Relaxed structures from a DFT study of a Si vacancy near the interface of SiO2 on Si(001) (model 3)

They can include metastable forms and reference structures, such as a clean host or a free molecule. Learned potentials proposed many of the starting structures, and made any amorphous part.

A periodic cell (H6O69Si132, charge -2), relaxed in r2SCAN:
207
Lattice="10.8886 0 0 0 10.8886 0 0.5359 0.1607 30.0152" pbc="T T T"
O 8.382 2.63 0.215
H 2.06 2.878 0.418
Si 3.671 9.445 0.553
Si 4.46 4.034 0.703
Si 7.435 1.386 0.772
Si 1.415 1.616 0.809
Si 9.358 3.834 0.834
Si 7.394 7.512 0.802
Si 2.757 5.35 1.746
Si 5.355 8.176 1.807
Si 8.166 5.558 1.909
Si 2.771 0.146 2.035
Si 10.442 8.758 1.975
Si 8.583 10.555 2.048
Si 5.802 2.655 2.074
Si 10.812 2.672 2.221
Si 4.087 6.717 3.182
Si 9.62 6.87 3.231
Si 6.782 9.52 3.23
Si 1.497 4.089 3.296
Si 1.355 9.617 3.324
Si 4.241 1.417 3.367
Si 6.961 4.173 3.417
Si 9.523 1.277 3.529
Si 0.13 5.504 4.622
Si 8.172 8.149 4.62
Si 2.781 8.159 4.567
Si 2.813 2.749 4.708
Si 5.484 5.504 4.676
Si 5.564 10.91 4.709
Si 8.249 2.771 4.792
Si 0.102 10.912 4.827
Si 9.676 4.136 6.049
Si 1.459 6.846 6.023
Si 4.149 9.512 5.989
Si 9.553 9.505 6.04
Si 1.483 1.389 6.115
Si 6.872 1.401 6.105
Si 4.165 4.126 6.057
Si 6.875 6.817 6.061
Si 5.513 2.765 7.434
Si 11 2.761 7.44
Si 2.808 5.49 7.414
Si 8.269 5.459 7.402
Si 5.513 8.194 7.404
Si 10.951 8.167 7.39
Si 2.824 10.869 7.411
Si 8.246 10.905 7.429
Si 4.16 1.381 8.763
Si 9.619 1.381 8.791
Si 1.471 4.111 8.793
Si 6.91 4.106 8.781
Si 4.174 6.836 8.796
Si 9.623 6.806 8.773
Si 1.43 9.527 8.762
Si 6.866 9.558 8.782
Si 5.51 0.057 10.136
Si 2.832 2.74 10.146
Si 10.985 5.448 10.141
Si 5.558 5.469 10.143
Si 8.242 8.168 10.099
Si 10.983 10.892 10.142
Si 8.252 2.741 10.164
Si 2.792 8.194 10.152
Si 1.476 1.367 11.495
Si 6.846 1.407 11.528
Si 4.212 4.099 11.513
Si 9.636 4.1 11.522
Si 1.462 6.787 11.506
Si 6.921 6.826 11.513
Si 9.587 9.511 11.466
Si 4.146 9.6 11.498
Si 11.017 2.719 12.841
Si 10.92 8.105 12.815
Si 5.538 8.236 12.794
Si 8.185 10.856 12.798
Si 2.873 5.46 12.871
Si 8.282 5.464 12.901
Si 2.81 10.938 12.928
Si 5.531 2.785 12.967
Si 9.567 1.325 14.066
Si 1.389 9.453 14.115
Si 1.525 4.064 14.206
Si 4.244 6.904 14.186
Si 6.849 9.535 14.238
Si 6.936 4.168 14.331
Si 9.626 6.8 14.314
Si 4.169 1.42 14.361
Si 10.848 10.761 15.388
Si 8.341 2.685 15.531
Si 2.776 8.187 15.503
Si 11.065 5.395 15.576
Si 5.731 5.772 15.635
Si 8.222 8.199 15.63
Si 3.015 2.989 15.728
Si 5.547 10.914 15.666
O 1.029 0.865 16.143
Si 10.081 3.648 16.781
Si 4.183 4.642 16.841
Si 7.229 1.158 16.924
Si 1.756 6.569 16.867
Si 3.969 9.635 16.877
Si 9.36 9.76 16.895
O 2.318 2.624 17.232
Si 6.877 7.136 17.246
Si 0.805 2.022 17.251
O 2.979 5.618 17.414
O 8.312 10.915 17.441
H 3.068 10.561 17.622
O 4.97 4.009 18.124
O 6.71 1.995 18.234
H 9.684 4.027 18.151
O 1.038 7.212 18.185
O 9.952 8.999 18.233
Si 5.343 8.535 18.367
O 0.345 1.272 18.609
Si 6.26 3.41 18.877
O 7.508 4.457 18.907
O 9.522 6.431 18.929
Si 10.579 7.672 18.933
Si 7.944 6.024 19.124
O 5.958 9.81 19.234
O 4.734 7.511 19.515
Si 10.907 1.216 20.181
O 5.779 3.144 20.382
O 11.009 8.09 20.437
O 9.303 1.129 20.473
O 7.708 6.313 20.724
Si 5.621 10.386 20.716
O 4.648 0.784 20.753
O 0.627 2.549 20.834
O 0.669 10.73 20.762
O 3.219 2.918 21.104
Si 4.537 7.647 21.123
Si 4.702 2.326 21.258
Si 10.896 9.387 21.395
O 7.009 10.862 21.37
O 1.558 4.923 21.528
O 3.026 7.202 21.479
O 4.873 9.188 21.525
Si 8.572 0.215 21.609
O 9.313 9.664 21.63
Si 1.76 3.304 21.699
O 5.507 6.675 21.96
Si 7.001 6.11 22.179
Si 2.364 6.036 22.388
O 6.971 4.552 22.645
O 5.259 2.471 22.77
O 0.74 9.105 22.794
O 8.766 0.946 23.021
O 3.521 5.195 23.144
O 1.543 2.792 23.211
O 7.688 6.984 23.358
O 1.466 6.711 23.537
Si 6.231 3.466 23.614
H 1.933 3.252 23.963
Si 0.662 8.032 24.002
O 10.047 7.561 24.236
O 7.27 2.548 24.434
Si 8.182 1.211 24.5
O 5.345 4.276 24.692
Si 3.969 5.111 24.695
Si 8.576 7.154 24.712
H 3.226 10.251 25.034
O 7.32 10.798 24.966
O 4.185 6.592 25.274
O 1.254 8.698 25.333
O 9.465 1.488 25.431
O 2.753 4.331 25.422
O 8.593 5.717 25.47
O 8.079 8.358 25.687
O 5.585 8.785 25.662
Si 6.992 9.542 25.955
Si 2.421 9.578 26.059
O 0.761 2.904 26.269
Si 4.644 7.673 26.393
Si 10.2 2.26 26.649
Si 2.059 3.735 26.768
O 3.341 8.503 26.886
O 9.244 3.53 27.001
Si 8.902 5.124 26.963
O 1.785 10.722 27.003
O 3.124 2.723 27.427
O 5.287 4.188 27.421
O 10.161 5.979 27.511
O 6.927 10.147 27.453
O 5.396 6.853 27.568
O 5.422 1.454 27.65
O 1.688 4.964 27.747
O 10.462 1.1 27.761
O 7.587 5.368 27.845
Si 4.627 2.822 28.027
Si 6.011 5.456 28.163
Si 0.829 0.176 28.279
Si 6.131 0.237 28.494
Si 11.366 5.69 28.573
O 11.338 9.618 28.899
O 0.987 7.073 29.209
O 4.99 10.274 29.263
O 1.575 1.043 29.396
H 7.678 7.359 29.372
O 7.218 0.885 29.485
O 4.605 2.995 29.62
O 10.797 4.604 29.614
O 5.763 5.313 29.745
Si 1.197 8.541 29.913
O 2.821 8.865 29.988

A periodic cell (H6O69Si132), relaxed in r2SCAN:
207
Lattice="10.8886 0 0 0 10.8886 0 0.5359 0.1607 30.0152" pbc="T T T"
O 8.424 2.611 0.333
Si 4.696 9.275 0.539
Si 7.636 7.161 0.576
Si 1.163 1.361 0.691
Si 4.395 4.053 0.717
Si 7.431 1.4 0.805
Si 9.465 3.774 0.859
O 3.39 9.962 1.07
Si 2.787 5.479 1.723
Si 8.317 5.447 2.009
Si 5.934 8.025 2.01
Si 2.621 0.184 2.07
Si 5.753 2.654 2.052
Si 10.374 8.805 2.07
Si 0.09 2.714 2.228
Si 8.607 10.658 2.163
Si 4.206 6.726 3.177
Si 1.578 4.188 3.311
Si 4.187 1.431 3.35
Si 6.938 4.139 3.426
Si 9.615 6.917 3.355
Si 1.321 9.621 3.362
Si 6.949 9.612 3.445
Si 9.638 1.361 3.562
Si 2.841 8.183 4.547
Si 5.508 0.052 4.737
Si 2.826 2.79 4.733
Si 0.157 5.523 4.658
Si 5.527 5.503 4.722
Si 8.276 2.788 4.803
Si 8.226 8.157 4.803
Si 0.108 0.033 4.89
Si 1.516 6.858 6.027
Si 4.147 9.528 6.032
Si 1.506 1.414 6.142
Si 6.893 1.406 6.109
Si 4.196 4.13 6.096
Si 9.69 4.157 6.077
Si 6.876 6.814 6.146
Si 9.604 9.532 6.155
Si 2.835 5.496 7.444
Si 0.137 8.175 7.437
Si 5.552 2.77 7.461
Si 11.01 2.773 7.467
Si 8.296 5.465 7.454
Si 5.506 8.204 7.452
Si 2.841 10.899 7.451
Si 8.249 10.926 7.479
Si 4.191 1.395 8.795
Si 9.632 1.401 8.829
Si 1.488 4.12 8.817
Si 6.937 4.109 8.822
Si 4.181 6.844 8.842
Si 9.664 6.817 8.803
Si 1.468 9.548 8.812
Si 6.872 9.568 8.819
Si 8.267 8.177 10.122
Si 5.526 0.065 10.175
Si 2.853 2.752 10.171
Si 8.273 2.752 10.209
Si 5.576 5.474 10.174
Si 11.008 5.452 10.173
Si 2.814 8.207 10.2
Si 10.998 10.905 10.174
Si 1.496 1.378 11.521
Si 4.231 4.106 11.542
Si 1.478 6.794 11.537
Si 6.945 6.83 11.536
Si 9.603 9.519 11.495
Si 4.169 9.609 11.538
Si 6.867 1.414 11.56
Si 9.659 4.109 11.559
Si 10.929 8.104 12.841
Si 5.562 8.238 12.821
Si 8.203 10.862 12.825
Si 11.037 2.724 12.873
Si 2.888 5.467 12.897
Si 8.302 5.469 12.932
Si 5.553 2.792 12.991
Si 2.825 10.944 12.956
Si 9.583 1.329 14.095
Si 1.401 9.453 14.132
Si 1.542 4.072 14.233
Si 4.26 6.906 14.208
Si 9.643 6.799 14.349
Si 6.874 9.536 14.261
Si 4.191 1.426 14.376
Si 6.957 4.17 14.36
Si 10.868 10.763 15.411
Si 2.783 8.185 15.518
Si 8.364 2.687 15.566
Si 11.079 5.388 15.615
Si 3.044 2.996 15.74
Si 5.746 5.774 15.651
Si 8.244 8.206 15.655
Si 5.564 10.914 15.674
O 1.066 0.877 16.123
Si 10.113 3.629 16.824
Si 7.24 1.151 16.942
Si 4.198 4.648 16.862
Si 1.766 6.575 16.902
Si 3.974 9.646 16.873
Si 9.385 9.762 16.928
O 2.36 2.62 17.238
Si 0.855 2.003 17.268
Si 6.885 7.137 17.253
O 2.994 5.623 17.43
O 8.327 10.913 17.455
H 3.077 10.573 17.618
O 4.978 4.006 18.138
O 6.699 1.975 18.246
H 9.724 4.01 18.194
O 1.054 7.219 18.219
O 9.969 9.001 18.263
Si 5.331 8.533 18.361
O 0.449 1.211 18.617
Si 6.267 3.397 18.885
O 7.524 4.434 18.877
O 9.53 6.426 18.926
Si 10.587 7.668 18.966
Si 7.955 6 19.1
O 5.946 9.806 19.223
O 4.684 7.52 19.493
Si 10.941 1.177 20.175
O 9.323 1.079 20.364
O 5.792 3.136 20.394
O 10.991 8.076 20.48
O 7.686 6.279 20.689
Si 5.61 10.383 20.705
O 4.634 0.779 20.753
O 0.62 2.526 20.84
O 0.678 10.706 20.821
O 3.217 2.923 21.088
Si 4.506 7.646 21.102
Si 4.696 2.321 21.254
O 7.005 10.876 21.332
Si 10.874 9.373 21.442
Si 8.57 0.231 21.533
O 1.553 4.908 21.546
O 3 7.202 21.49
O 4.872 9.178 21.518
Si 1.757 3.287 21.693
O 9.292 9.675 21.651
O 5.469 6.646 21.913
Si 6.963 6.093 22.131
Si 2.359 6.025 22.397
O 6.935 4.558 22.663
O 5.231 2.47 22.778
O 8.78 1.069 22.89
O 0.666 9.073 22.869
O 1.559 2.769 23.211
O 3.518 5.196 23.173
O 7.661 7.015 23.267
Si 6.202 3.462 23.62
O 1.476 6.688 23.566
H 1.972 3.243 23.94
Si 0.622 7.965 24.043
O 10.031 7.417 24.281
Si 8.175 1.204 24.37
O 7.255 2.536 24.43
Si 8.508 7.11 24.64
O 5.318 4.247 24.73
Si 3.961 5.117 24.72
O 7.299 10.739 24.683
O 4.229 6.603 25.294
O 9.452 1.381 25.355
O 8.379 5.663 25.381
O 1.187 8.6 25.41
O 2.729 4.367 25.474
H 2.909 10.454 25.52
O 8.02 8.339 25.596
O 5.54 8.88 25.809
Si 7.009 9.589 25.797
O 0.657 2.934 26.308
Si 2.205 9.459 26.335
Si 4.622 7.684 26.436
Si 10.103 2.213 26.581
Si 1.971 3.768 26.777
Si 8.735 5.01 26.823
O 9.056 3.421 26.869
O 3.285 8.415 26.99
O 7.183 10.428 27.187
O 10.025 5.827 27.347
O 2.999 2.704 27.455
O 5.153 4.155 27.472
O 1.402 10.236 27.507
O 5.365 6.844 27.619
O 10.303 1.117 27.769
O 5.324 1.435 27.786
O 1.603 5.03 27.75
O 7.489 5.262 27.801
Si 4.485 2.808 28.092
Si 5.933 5.412 28.156
Si 6.365 0.31 28.338
Si 11.16 5.636 28.483
Si 11.107 10.778 28.47
O 10.167 9.497 28.85
O 5.558 9.98 29.096
O 11.275 7.079 29.225
H 7.483 7.062 29.315
O 7.351 0.963 29.419
O 10.708 4.493 29.519
H 2.232 2.43 29.692
O 4.394 3.037 29.686
O 5.752 5.285 29.758
O 0.793 0.408 29.889
Si 10.338 8.258 29.926

A periodic cell (H6O69Si132, charge -2), relaxed in r2SCAN:
207
Lattice="10.8886 0 0 0 10.8886 0 0.5359 0.1607 30.0152" pbc="T T T"
Si 4.16 8.928 0.18
O 8.366 2.57 0.338
Si 7.548 7.224 0.612
Si 1.149 1.393 0.716
Si 4.377 4.057 0.747
Si 7.373 1.351 0.835
Si 9.389 3.757 0.861
O 3.603 10.317 0.899
Si 2.789 5.487 1.761
Si 5.785 8.23 1.871
Si 2.708 0.226 1.991
Si 8.277 5.478 1.984
Si 5.738 2.657 2.081
Si 10.368 8.811 2.084
Si 0.045 2.733 2.231
Si 8.581 10.648 2.202
Si 4.264 6.788 3.133
Si 1.567 4.183 3.317
Si 1.382 9.633 3.286
Si 4.181 1.446 3.389
Si 6.936 4.159 3.424
Si 9.599 6.918 3.354
Si 6.918 9.558 3.437
Si 9.631 1.358 3.567
Si 2.856 8.185 4.518
Si 5.53 0.049 4.73
Si 0.154 5.532 4.654
Si 5.517 5.534 4.701
Si 0.152 0.028 4.845
Si 2.82 2.804 4.755
Si 8.273 2.796 4.801
Si 8.228 8.175 4.808
Si 1.529 6.871 6.011
Si 4.153 9.534 6.019
Si 1.514 1.407 6.144
Si 6.899 1.405 6.107
Si 4.207 4.152 6.089
Si 9.697 4.158 6.074
Si 6.885 6.816 6.141
Si 9.642 9.529 6.135
Si 2.843 5.508 7.435
Si 8.303 5.465 7.448
Si 0.16 8.181 7.433
Si 5.512 8.21 7.442
Si 5.56 2.777 7.45
Si 11.017 2.772 7.462
Si 2.855 10.893 7.45
Si 8.276 10.927 7.458
Si 4.201 1.402 8.787
Si 9.639 1.404 8.826
Si 1.497 4.127 8.806
Si 6.945 4.111 8.819
Si 9.674 6.824 8.792
Si 4.189 6.854 8.839
Si 1.483 9.547 8.817
Si 6.888 9.574 8.802
Si 8.275 8.182 10.11
Si 5.541 0.072 10.162
Si 2.861 2.759 10.161
Si 8.278 2.756 10.205
Si 5.585 5.479 10.165
Si 11.016 5.458 10.163
Si 2.826 8.213 10.202
Si 11.007 10.908 10.166
Si 1.507 1.381 11.511
Si 4.242 4.11 11.534
Si 1.487 6.795 11.533
Si 6.954 6.835 11.527
Si 9.614 9.52 11.488
Si 4.186 9.615 11.531
Si 6.876 1.416 11.559
Si 9.67 4.112 11.55
Si 10.938 8.108 12.833
Si 5.574 8.242 12.811
Si 8.217 10.861 12.82
Si 11.05 2.728 12.859
Si 2.9 5.467 12.888
Si 8.31 5.472 12.921
Si 2.837 10.947 12.944
Si 5.56 2.796 12.983
Si 9.598 1.333 14.086
Si 1.408 9.459 14.124
Si 1.554 4.072 14.224
Si 4.269 6.912 14.2
Si 9.651 6.802 14.341
Si 6.883 9.536 14.255
Si 4.197 1.431 14.369
Si 6.965 4.174 14.351
Si 10.871 10.762 15.401
Si 2.788 8.19 15.508
Si 8.373 2.689 15.55
Si 11.088 5.391 15.601
Si 5.751 5.778 15.642
Si 3.05 2.998 15.732
Si 8.246 8.201 15.65
Si 5.572 10.919 15.663
O 1.066 0.86 16.148
Si 10.119 3.632 16.81
Si 7.249 1.155 16.927
Si 4.203 4.653 16.851
Si 1.772 6.578 16.889
Si 3.985 9.646 16.863
Si 9.385 9.76 16.912
O 2.364 2.621 17.235
Si 0.858 2.008 17.267
Si 6.886 7.135 17.254
O 2.999 5.627 17.428
O 8.332 10.915 17.451
H 3.094 10.569 17.623
O 4.982 4.014 18.137
O 6.707 1.98 18.236
H 9.728 4.015 18.181
O 1.054 7.215 18.214
O 9.973 9.005 18.256
Si 5.332 8.53 18.357
O 0.46 1.24 18.635
Si 6.269 3.398 18.879
O 7.527 4.434 18.891
O 9.53 6.431 18.935
Si 10.589 7.672 18.956
Si 7.953 6.005 19.108
O 5.947 9.801 19.229
O 4.675 7.526 19.496
Si 10.945 1.188 20.188
O 9.326 1.09 20.373
O 5.791 3.126 20.387
O 10.996 8.083 20.471
O 7.693 6.275 20.704
Si 5.614 10.38 20.708
O 4.631 0.773 20.76
O 0.678 10.71 20.826
O 0.624 2.526 20.875
O 3.22 2.919 21.096
Si 4.507 7.643 21.107
Si 4.7 2.317 21.258
O 7.007 10.884 21.328
Si 10.872 9.373 21.44
Si 8.572 0.238 21.54
O 3.003 7.201 21.505
O 4.88 9.174 21.525
O 1.56 4.908 21.562
O 9.289 9.677 21.639
Si 1.767 3.289 21.718
O 5.468 6.634 21.905
Si 6.963 6.092 22.145
Si 2.363 6.027 22.42
O 6.932 4.554 22.672
O 5.24 2.465 22.777
O 8.784 1.069 22.896
O 0.657 9.071 22.867
O 1.583 2.774 23.236
O 3.513 5.192 23.195
O 7.645 7.02 23.282
Si 6.203 3.456 23.636
O 1.466 6.694 23.572
H 1.962 3.259 23.976
Si 0.606 7.969 24.053
O 10.014 7.415 24.266
Si 8.182 1.192 24.387
O 7.26 2.527 24.43
O 5.309 4.232 24.737
Si 3.96 5.12 24.75
Si 8.495 7.116 24.661
O 7.313 10.722 24.67
O 4.248 6.614 25.28
O 9.469 1.376 25.352
O 8.365 5.663 25.384
O 1.164 8.613 25.41
O 2.721 4.384 25.504
H 2.896 10.449 25.522
O 8.029 8.349 25.612
O 5.554 8.88 25.815
Si 7.015 9.607 25.833
O 0.659 2.936 26.312
Si 2.198 9.456 26.347
Si 4.636 7.685 26.449
Si 10.109 2.205 26.596
O 9.051 3.411 26.849
Si 1.965 3.77 26.815
Si 8.729 5.001 26.831
O 3.272 8.392 26.959
O 7.199 10.491 27.176
O 10.028 5.817 27.324
O 2.995 2.702 27.467
O 5.15 4.132 27.49
O 1.395 10.231 27.511
O 5.375 6.808 27.592
O 10.31 1.109 27.774
O 5.302 1.417 27.822
O 1.578 5.022 27.787
O 7.486 5.236 27.804
Si 4.48 2.785 28.13
Si 5.93 5.391 28.177
Si 6.282 0.216 28.386
Si 11.12 5.622 28.511
Si 11.109 10.77 28.499
O 10.168 9.492 28.862
O 5.466 9.823 28.894
H 7.499 7.063 29.308
O 11.21 7.058 29.254
O 7.259 0.868 29.49
O 10.627 4.454 29.495
H 2.157 2.484 29.703
O 4.361 3.049 29.712
O 5.753 5.265 29.772
O 0.809 0.414 29.898
Si 10.277 8.253 29.961

A periodic cell (H6O69Si132, charge -1, net moment 1 μB), relaxed in r2SCAN:
207
Lattice="10.8886 0 0 0 10.8886 0 0.5359 0.1607 30.0152" pbc="T T T"
O 2.297 8.66 0.018
O 8.376 2.623 0.206
H 2.067 2.873 0.401
Si 3.677 9.443 0.554
Si 4.553 3.956 0.662
Si 7.451 1.36 0.751
Si 1.424 1.607 0.792
Si 9.351 3.828 0.825
Si 7.402 7.516 0.757
Si 5.384 8.193 1.79
Si 8.163 5.568 1.889
Si 2.774 0.146 2.032
Si 2.956 5.175 1.965
Si 10.435 8.774 1.969
Si 5.842 2.618 2.097
Si 8.588 10.545 2.057
Si 10.795 2.641 2.2
Si 4.137 6.791 3.231
Si 9.601 6.887 3.226
Si 6.781 9.53 3.242
Si 1.417 4.056 3.34
Si 1.346 9.633 3.324
Si 4.238 1.414 3.367
Si 6.974 4.18 3.41
Si 9.519 1.269 3.539
Si 0.101 5.536 4.639
Si 2.759 8.184 4.591
Si 8.167 8.161 4.63
Si 5.562 0.029 4.717
Si 2.822 2.749 4.716
Si 5.5 5.494 4.69
Si 0.099 0.026 4.838
Si 8.249 2.775 4.794
Si 1.453 6.854 6.037
Si 4.146 9.527 6.001
Si 1.473 1.398 6.12
Si 6.871 1.409 6.11
Si 4.16 4.136 6.067
Si 9.664 4.143 6.058
Si 6.875 6.83 6.071
Si 9.548 9.512 6.052
Si 5.51 2.771 7.439
Si 10.995 2.773 7.448
Si 2.803 5.497 7.425
Si 8.26 5.465 7.411
Si 5.506 8.202 7.412
Si 10.944 8.176 7.401
Si 2.822 10.886 7.419
Si 8.242 10.914 7.436
Si 4.157 1.392 8.772
Si 9.614 1.391 8.798
Si 1.467 4.119 8.801
Si 6.903 4.113 8.79
Si 4.169 6.845 8.804
Si 9.618 6.813 8.781
Si 1.425 9.538 8.766
Si 6.861 9.567 8.788
Si 5.506 0.064 10.143
Si 10.98 5.455 10.147
Si 8.238 8.176 10.105
Si 10.978 10.902 10.148
Si 2.828 2.749 10.155
Si 8.247 2.749 10.171
Si 5.552 5.476 10.151
Si 2.788 8.205 10.155
Si 1.472 1.374 11.501
Si 6.841 1.415 11.534
Si 4.207 4.107 11.521
Si 9.632 4.107 11.528
Si 1.457 6.796 11.509
Si 6.916 6.833 11.518
Si 9.582 9.519 11.471
Si 4.142 9.608 11.504
Si 11.012 2.726 12.847
Si 10.916 8.113 12.818
Si 5.534 8.243 12.799
Si 8.18 10.863 12.802
Si 2.868 5.47 12.876
Si 8.278 5.471 12.906
Si 2.807 10.945 12.933
Si 5.526 2.792 12.973
Si 9.562 1.33 14.07
Si 1.387 9.459 14.119
Si 1.521 4.071 14.209
Si 4.241 6.91 14.19
Si 6.846 9.541 14.243
Si 6.932 4.175 14.335
Si 9.622 6.808 14.317
Si 4.165 1.425 14.366
Si 10.845 10.767 15.391
Si 8.337 2.691 15.534
Si 2.775 8.194 15.505
Si 11.06 5.401 15.578
Si 5.729 5.778 15.638
Si 8.221 8.207 15.632
Si 3.011 2.995 15.733
Si 5.542 10.918 15.67
O 1.027 0.88 16.131
Si 10.076 3.655 16.783
Si 4.18 4.647 16.846
Si 7.224 1.164 16.927
Si 1.753 6.576 16.868
Si 3.966 9.64 16.884
Si 9.359 9.767 16.901
Si 0.801 2.027 17.25
O 2.313 2.631 17.233
Si 6.878 7.14 17.247
O 2.976 5.625 17.412
O 8.308 10.921 17.44
H 3.062 10.567 17.622
O 4.968 4.015 18.126
O 6.703 2 18.234
H 9.678 4.035 18.151
O 1.036 7.222 18.18
O 9.947 9.004 18.236
Si 5.344 8.537 18.372
O 0.333 1.268 18.599
Si 6.256 3.414 18.88
O 7.505 4.46 18.905
O 9.522 6.434 18.923
Si 10.577 7.675 18.934
Si 7.945 6.025 19.123
O 5.959 9.812 19.236
O 4.744 7.507 19.517
Si 10.902 1.214 20.174
O 5.776 3.147 20.384
O 11.01 8.089 20.436
O 9.3 1.125 20.473
O 7.712 6.314 20.722
Si 5.623 10.384 20.72
O 4.65 0.782 20.757
O 0.623 2.55 20.82
O 0.67 10.73 20.754
O 3.216 2.915 21.104
Si 4.544 7.643 21.124
Si 4.699 2.324 21.259
Si 10.901 9.389 21.392
O 7.011 10.856 21.377
O 1.554 4.921 21.519
O 3.032 7.196 21.475
O 4.875 9.184 21.527
Si 8.573 0.21 21.61
O 9.319 9.662 21.636
Si 1.753 3.301 21.689
O 5.512 6.672 21.968
Si 7.007 6.105 22.177
Si 2.365 6.03 22.378
O 6.981 4.546 22.642
O 5.256 2.473 22.773
O 0.754 9.107 22.787
O 8.768 0.941 23.025
O 3.517 5.183 23.136
O 1.526 2.79 23.202
O 7.699 6.971 23.36
O 1.474 6.707 23.533
Si 6.236 3.464 23.609
H 1.933 3.243 23.948
Si 0.675 8.032 23.99
O 10.059 7.569 24.236
O 7.267 2.542 24.439
Si 8.182 1.208 24.499
O 5.356 4.285 24.689
Si 3.974 5.108 24.681
Si 8.593 7.148 24.705
H 3.251 10.245 25.023
O 7.329 10.793 24.98
O 4.177 6.59 25.264
O 1.27 8.697 25.325
O 9.463 1.49 25.437
O 2.771 4.323 25.428
O 8.628 5.713 25.473
O 8.088 8.342 25.691
O 5.594 8.773 25.659
Si 7.003 9.526 25.949
Si 2.438 9.575 26.042
O 0.771 2.897 26.27
Si 4.645 7.666 26.38
Si 10.209 2.256 26.646
Si 2.067 3.729 26.763
O 3.351 8.504 26.888
O 9.268 3.532 27.021
Si 8.918 5.122 26.964
O 1.807 10.724 26.989
O 3.123 2.713 27.441
O 5.301 4.157 27.414
O 10.161 5.986 27.549
O 6.935 10.114 27.46
O 5.426 1.421 27.626
O 5.386 6.831 27.56
O 10.475 1.092 27.76
O 1.696 4.955 27.753
O 7.592 5.358 27.837
Si 4.637 2.79 28.001
Si 6.016 5.439 28.133
Si 0.844 0.165 28.257
Si 6.132 0.211 28.479
Si 11.376 5.676 28.582
O 11.367 9.594 28.871
O 1.018 7.034 29.271
O 4.982 10.264 29.259
O 1.582 1.012 29.399
H 7.62 7.33 29.35
O 7.208 0.869 29.483
O 4.639 2.94 29.607
O 10.829 4.585 29.633
O 5.755 5.291 29.723
Si 1.201 8.537 29.91
